Relaxed point defects in HfNi (Cmcm)

Each is one defect in a periodic cell, named by the atoms that it adds and removes. Nearby atoms may have rearranged, and its site needn't be the most stable one. Unless it was free, the lattice is the bulk crystal's, which may come from another functional.

One Hf vacancy (Hf23Ni24), relaxed in r2SCAN:
47
Lattice="-9.6414 0 0 0 -9.8318 0 4.8207 4.9159 8.0922" pbc="T T T"
Ni -6.386 -9.015 1.012
Ni -3.257 -9.015 1.012
Ni -0.001 -6.385 1.012
Hf -6.518 -6.295 1.012
Hf -3.125 -6.295 1.012
Ni -8.255 -4.117 1.012
Ni -4.822 -4.125 1.012
Ni -1.388 -4.117 1.012
Hf -8.071 -1.395 1.012
Hf -4.822 -1.383 1.012
Hf -1.572 -1.395 1.012
Hf -1.574 1.394 2.925
Hf 1.572 1.394 2.925
Ni -4.822 -5.745 2.987
Ni -1.394 -5.736 3.004
Ni 1.393 -5.736 3.004
Hf -6.456 -3.577 2.98
Hf -3.187 -3.577 2.98
Ni -6.52 -0.839 3.02
Ni -3.123 -0.839 3.02
Ni -0.001 -0.774 3.06
Hf -4.822 1.345 3.057
Hf -0.001 -3.472 3.176
Hf -6.455 -6.286 4.965
Hf -3.188 -6.286 4.965
Ni -4.822 -4.09 5.032
Hf -4.822 -1.396 4.962
Ni -6.516 0.815 5.026
Ni -3.127 0.815 5.026
Ni -1.695 -4.101 5.091
Ni 1.694 -4.101 5.091
Ni -0.001 0.826 5.084
Hf -0.001 -6.312 5.154
Hf -1.634 -1.37 5.152
Hf 1.633 -1.37 5.152
Hf -4.822 1.444 6.94
Hf -0.001 -3.57 7.06
Ni -3.428 -0.82 7.112
Ni -0.001 -0.829 7.13
Ni 3.426 -0.82 7.112
Hf -1.636 1.339 7.137
Hf 1.634 1.339 7.137
Ni -4.822 4.142 7.057
Ni -1.7 4.077 7.097
Ni 1.698 4.077 7.097
Hf -3.249 -3.522 7.192
Hf 3.247 -3.522 7.192

One Ni vacancy (Hf24Ni23), relaxed in r2SCAN:
47
Lattice="-9.6414 0 0 0 -9.8318 0 4.8207 4.9159 8.0922" pbc="T T T"
Ni -6.376 -9.015 1.012
Ni -3.266 -9.015 1.012
Hf -6.43 -6.302 1.012
Hf -3.211 -6.302 1.012
Hf 0 -6.21 1.012
Ni -8.061 -4.075 1.012
Ni -4.821 -4.108 1.012
Ni -1.58 -4.075 1.012
Hf -4.821 -1.384 1.012
Hf -8.042 -1.338 1.012
Hf -1.6 -1.338 1.012
Ni -4.821 -5.736 3.035
Ni -1.581 -5.748 3.028
Ni 1.581 -5.748 3.028
Hf -6.429 -3.546 3.024
Hf -3.212 -3.546 3.024
Hf 0 -3.519 3.04
Ni -6.434 -0.828 3.037
Ni -3.207 -0.828 3.037
Ni 0 -0.787 3.038
Hf -1.63 1.353 3.023
Hf 1.63 1.353 3.023
Hf -4.821 1.363 3.067
Hf -6.44 -6.289 5.035
Hf -3.201 -6.289 5.035
Hf 0 -6.306 5.055
Ni -4.821 -4.099 5.064
Ni -1.626 -4.094 5.057
Ni 1.626 -4.094 5.057
Hf -4.821 -1.39 5.06
Hf -1.62 -1.373 5.08
Hf 1.62 -1.373 5.08
Ni -6.446 0.822 5.058
Ni -3.195 0.822 5.058
Ni 0 0.817 5.051
Hf 0 -3.553 7.048
Hf -3.191 -3.563 7.093
Hf 3.191 -3.563 7.093
Ni -3.24 -0.832 7.087
Ni 0 -0.82 7.081
Ni 3.24 -0.832 7.087
Hf -4.821 1.397 7.075
Hf -1.609 1.369 7.092
Hf 1.609 1.369 7.092
Ni -4.821 4.129 7.078
Ni -1.613 4.088 7.078
Ni 1.613 4.088 7.078
